Relaxed surfaces of Bi2Sn2S5 (Pnma)

Miller indices refer to the conventional cell with roughly a = 19.9 Å, b = 4.0 Å, c = 11.3 Å. A slab's termination, or an adsorbate's site, needn't be the most stable one. Unless it was free, the lattice is the bulk crystal's, which may come from another functional.

A (100) slab (8 Bi, 20 S and 8 Sn atoms), relaxed in r2SCAN+rVV10 with the first 18 atoms held:
36
Lattice="3.9773 0 0 0 11.4228 0 0 0 33.5173" pbc="T T F"
Sn 0.994 3.396 12.292
S 0.994 9.99 12.258
S 2.983 4.996 13.41
Sn 2.983 11.309 13.606
Bi 0.994 7.159 14.267
S 0.994 2.159 14.484
S 2.983 8.64 15.24
Bi 2.983 3.797 15.767
S 0.994 5.676 16.378
S 2.983 11.387 17.139
Bi 0.994 9.509 17.75
S 0.994 2.929 18.277
S 2.983 7.87 19.033
Bi 2.983 1.448 19.251
Sn 0.994 5.598 19.911
S 0.994 10.707 20.107
Sn 2.983 9.107 21.226
S 2.983 4.278 21.259
S 2.983 5.735 7.2
Bi 0.994 7.457 7.967
S 0.994 2.644 8.171
Bi 2.983 3.989 9.184
S 2.983 9.237 9.151
Sn 0.994 0.075 10.014
S 0.994 6.346 10.261
S 2.983 1.426 11.329
Sn 2.983 7.975 11.323
Sn 0.994 2.264 22.194
S 0.994 7.137 22.188
S 2.983 0.634 23.257
Sn 2.983 5.787 23.504
Bi 0.994 9.7 24.333
S 0.994 3.526 24.366
S 2.983 8.355 25.347
Bi 2.983 1.746 25.55
S 0.994 0.024 26.318

A (301) slab (16 Bi, 40 S and 16 Sn atoms), relaxed in r2SCAN+rVV10 with the first 23 atoms held:
72
Lattice="3.9773 0 0 0 39.5862 0 0 0 25.6021" pbc="T T F"
S 2.983 5.76 10.638
S 0.994 16.256 10.884
Sn 0.994 12.584 11.179
S 2.983 19.249 11.375
S 0.994 10.416 12.458
Sn 2.983 17.081 12.653
S 2.983 13.409 12.949
Sn 0.994 0.787 13.159
Bi 0.994 5.254 13.246
S 0.994 23.905 13.194
Sn 0.994 20.777 13.273
Bi 0.994 32.139 13.323
S 2.983 30.37 13.424
S 2.983 3.194 13.537
Sn 0.994 36.386 13.498
S 2.983 7.186 13.657
S 2.983 27.041 13.693
S 2.983 34.441 13.665
S 2.983 38.556 13.665
Bi 2.983 11.191 14.389
S 0.994 18.309 14.451
Bi 0.994 14.853 14.773
Bi 2.983 24.7 14.779
S 2.983 3.942 7.268
S 0.994 13.978 7.363
Sn 0.994 11.249 7.487
S 2.983 20.512 7.645
Bi 0.994 22.211 7.624
Sn 0.994 26.507 7.592
Sn 0.994 30.544 7.552
Bi 0.994 34.952 7.662
S 2.983 32.838 7.849
S 2.983 17.112 7.942
S 2.983 24.596 7.923
S 2.983 28.689 7.945
S 2.983 36.839 7.851
S 0.994 8.221 8.567
Bi 2.983 2.018 8.838
Bi 0.994 5.424 8.844
Bi 2.983 14.733 8.966
S 2.983 11.357 9.186
Bi 0.994 18.384 9.406
S 0.994 30.721 10.127
S 0.994 22.528 10.186
S 0.994 26.556 10.16
S 0.994 34.813 10.229
S 0.994 2.931 10.305
Sn 2.983 8.623 10.309
S 0.994 38.929 10.289
Sn 2.983 32.792 10.384
Bi 2.983 24.434 10.532
Bi 2.983 37.209 10.455
Sn 2.983 28.683 10.592
Bi 0.994 28.455 15.146
S 2.983 21.394 15.229
S 0.994 0.947 15.834
S 0.994 12.529 15.831
S 0.994 5.096 15.893
S 0.994 32.382 15.934
S 0.994 36.348 16.025
Sn 2.983 3.243 16.099
Bi 2.983 7.481 16.197
S 0.994 9.189 16.204
Bi 2.983 34.27 16.246
Sn 2.983 18.433 16.334
Sn 2.983 38.793 16.278
S 2.983 15.667 16.388
S 0.994 26.202 16.693
S 2.983 29.204 16.972
Sn 0.994 21.751 17.073
S 0.994 19.5 17.95
Sn 2.983 27.096 18.25

A (201) slab (16 Bi, 40 S and 16 Sn atoms), relaxed in r2SCAN+rVV10 with the first 41 atoms held:
72
Lattice="3.9773 0 0 0 30.2436 0 0 0 31.4891" pbc="T T F"
S 0.994 29.409 11.481
S 2.983 13.734 12.009
S 2.983 26.011 12.048
Bi 2.983 0.984 12.25
S 0.994 3.063 12.354
S 2.983 19.978 12.489
Sn 2.983 23.64 12.894
S 0.994 7.235 13.027
Sn 2.983 5.355 13.18
Bi 2.983 17.529 13.484
Sn 2.983 9.334 13.602
S 0.994 11.276 13.805
Sn 0.994 27.152 14.201
Bi 2.983 13.471 14.576
Bi 0.994 21.051 14.554
S 0.994 30.239 14.715
S 0.994 15.228 14.811
S 0.994 24.506 14.891
S 0.994 18.547 15.177
S 2.983 2.981 15.798
S 2.983 27.266 16.084
S 2.983 6.3 16.163
S 2.983 21.533 16.26
Bi 2.983 0.476 16.421
Bi 0.994 8.057 16.399
Sn 2.983 24.619 16.774
S 2.983 10.252 17.169
Sn 0.994 12.193 17.373
Bi 0.994 3.999 17.491
Sn 0.994 16.173 17.794
S 2.983 14.293 17.948
Sn 0.994 28.131 18.081
S 0.994 1.549 18.485
S 2.983 18.465 18.62
Bi 0.994 20.543 18.725
S 0.994 25.761 18.926
S 0.994 7.794 18.966
S 2.983 4.396 19.533
S 2.983 22.363 19.494
Bi 2.983 9.613 19.735
S 0.994 11.691 19.839
S 0.994 21.544 7.065
S 2.983 24.542 8.307
S 2.983 27.886 8.619
Bi 2.983 21.985 8.654
Bi 0.994 29.549 8.921
S 2.983 1.628 9.684
Sn 0.994 3.467 9.825
Bi 0.994 25.447 9.982
Sn 0.994 7.466 10.408
S 2.983 5.706 10.504
Sn 0.994 19.455 10.74
S 2.983 9.869 11.144
S 0.994 23.062 11.077
Bi 0.994 11.935 11.334
S 0.994 17.111 11.543
S 2.983 28.678 19.929
Sn 2.983 2.024 20.315
S 0.994 15.833 20.472
Sn 2.983 14.073 20.57
Bi 2.983 26.289 20.988
Sn 2.983 18.061 21.15
S 0.994 19.904 21.291
Sn 0.994 5.662 21.981
Bi 2.983 22.218 22.053
Bi 0.994 29.783 22.153
S 0.994 3.022 22.394
S 0.994 23.885 22.365
S 0.994 27.26 22.67
S 2.983 5.712 23.661
S 2.983 0.1 23.788
Sn 2.983 3.051 24.175

A (301) slab (16 Bi, 40 S and 16 Sn atoms), relaxed in r2SCAN+rVV10 with the first 36 atoms held:
72
Lattice="3.9773 0 0 0 39.5862 0 0 0 29.0954" pbc="T T F"
S 0.994 30.192 12.248
Sn 2.983 36.857 12.443
S 2.983 33.185 12.738
Sn 0.994 20.563 12.949
S 0.994 4.095 12.984
Bi 0.994 25.031 13.036
Sn 0.994 0.967 13.062
Bi 0.994 12.33 13.113
S 2.983 10.56 13.214
Sn 0.994 16.576 13.287
S 2.983 22.97 13.327
S 2.983 26.963 13.447
S 2.983 7.232 13.483
S 2.983 14.631 13.455
S 2.983 18.746 13.455
Bi 2.983 30.968 14.178
S 0.994 38.085 14.241
Bi 2.983 4.89 14.568
Bi 0.994 34.629 14.563
S 2.983 1.434 14.89
Bi 0.994 8.552 14.952
S 0.994 32.288 15.648
S 0.994 12.557 15.684
S 0.994 20.773 15.676
S 0.994 24.889 15.676
S 0.994 16.549 15.804
Sn 2.983 22.944 15.843
S 0.994 28.96 15.917
Bi 2.983 27.19 16.018
Bi 2.983 14.489 16.095
S 2.983 35.424 16.147
Sn 2.983 38.552 16.068
Sn 2.983 18.956 16.182
S 0.994 6.334 16.393
Sn 0.994 2.662 16.688
S 2.983 9.327 16.883
S 0.994 33.901 7.022
S 2.983 0.797 7.435
Bi 0.994 2.469 7.369
Sn 0.994 6.739 7.403
Sn 0.994 10.8 7.36
Bi 0.994 15.273 7.563
S 2.983 8.968 7.737
S 2.983 13.158 7.666
S 2.983 17.188 7.713
S 2.983 4.877 7.75
S 2.983 37.024 7.784
Bi 2.983 34.53 8.545
Bi 0.994 38.164 9.273
S 0.994 11.015 9.922
S 0.994 2.764 9.952
S 0.994 6.838 9.976
S 0.994 15.103 10.086
Sn 2.983 12.992 10.182
S 0.994 19.281 10.225
Bi 2.983 17.558 10.289
Bi 2.983 4.604 10.367
Sn 2.983 8.836 10.379
S 0.994 36.022 10.726
Sn 0.994 32.364 11.12
S 2.983 39.091 11.262
S 0.994 0.587 18.083
Sn 2.983 7.154 18.099
S 2.983 3.658 18.44
Sn 0.994 11.04 19.01
Bi 2.983 1.571 19.903
S 0.994 8.543 19.973
Bi 0.994 5.145 20.473
S 2.983 11.463 20.649
S 0.994 2.748 21.448
Sn 2.983 8.99 21.698
S 2.983 5.995 21.966

A (100) slab (16 Bi, 40 S and 16 Sn atoms), relaxed in r2SCAN+rVV10 with the first 40 atoms held:
72
Lattice="3.9773 0 0 0 11.4228 0 0 0 53.3354" pbc="T T F"
Bi 2.983 3.797 15.767
S 0.994 5.676 16.378
S 2.983 11.387 17.139
Bi 0.994 9.509 17.75
S 0.994 2.929 18.277
S 2.983 7.87 19.033
Bi 2.983 1.448 19.251
Sn 0.994 5.598 19.911
S 0.994 10.707 20.107
Sn 2.983 9.107 21.226
S 2.983 4.278 21.259
Sn 0.994 2.316 22.201
S 0.994 7.145 22.167
S 2.983 0.715 23.319
Sn 2.983 5.825 23.515
Bi 0.994 9.975 24.176
S 0.994 3.552 24.393
S 2.983 8.494 25.149
Bi 2.983 1.914 25.676
S 0.994 0.036 26.287
S 2.983 5.747 27.048
Bi 0.994 7.626 27.659
S 0.994 2.782 28.186
S 2.983 9.264 28.942
Bi 2.983 4.264 29.16
Sn 0.994 0.114 29.82
S 0.994 6.427 30.016
Sn 2.983 8.027 31.135
S 2.983 1.433 31.168
Sn 0.994 3.396 32.11
S 0.994 9.99 32.076
S 2.983 4.996 33.228
Sn 2.983 11.309 33.424
Bi 0.994 7.159 34.085
S 0.994 2.159 34.302
S 2.983 8.64 35.058
Bi 2.983 3.797 35.585
S 0.994 5.676 36.196
S 2.983 11.387 36.957
Bi 0.994 9.509 37.568
S 2.983 5.73 7.205
Bi 0.994 7.458 7.964
S 0.994 2.63 8.176
Bi 2.983 3.98 9.187
S 2.983 9.232 9.15
Sn 0.994 0.079 10.023
S 0.994 6.344 10.26
S 2.983 1.427 11.328
Sn 2.983 7.966 11.319
Sn 0.994 3.406 12.289
S 0.994 9.991 12.277
S 2.983 4.998 13.406
Sn 2.983 11.291 13.607
Bi 0.994 7.161 14.272
S 0.994 2.17 14.486
S 2.983 8.645 15.243
S 0.994 2.934 38.093
S 2.983 7.881 38.85
Bi 2.983 1.449 39.064
Sn 0.994 5.58 39.728
S 0.994 10.71 39.93
Sn 2.983 9.117 41.046
S 2.983 4.28 41.058
Sn 0.994 2.254 42.016
S 0.994 7.138 42.007
S 2.983 0.633 43.075
Sn 2.983 5.79 43.313
Bi 0.994 9.691 44.149
S 0.994 3.521 44.185
S 2.983 8.342 45.16
Bi 2.983 1.747 45.372
S 0.994 0.019 46.13
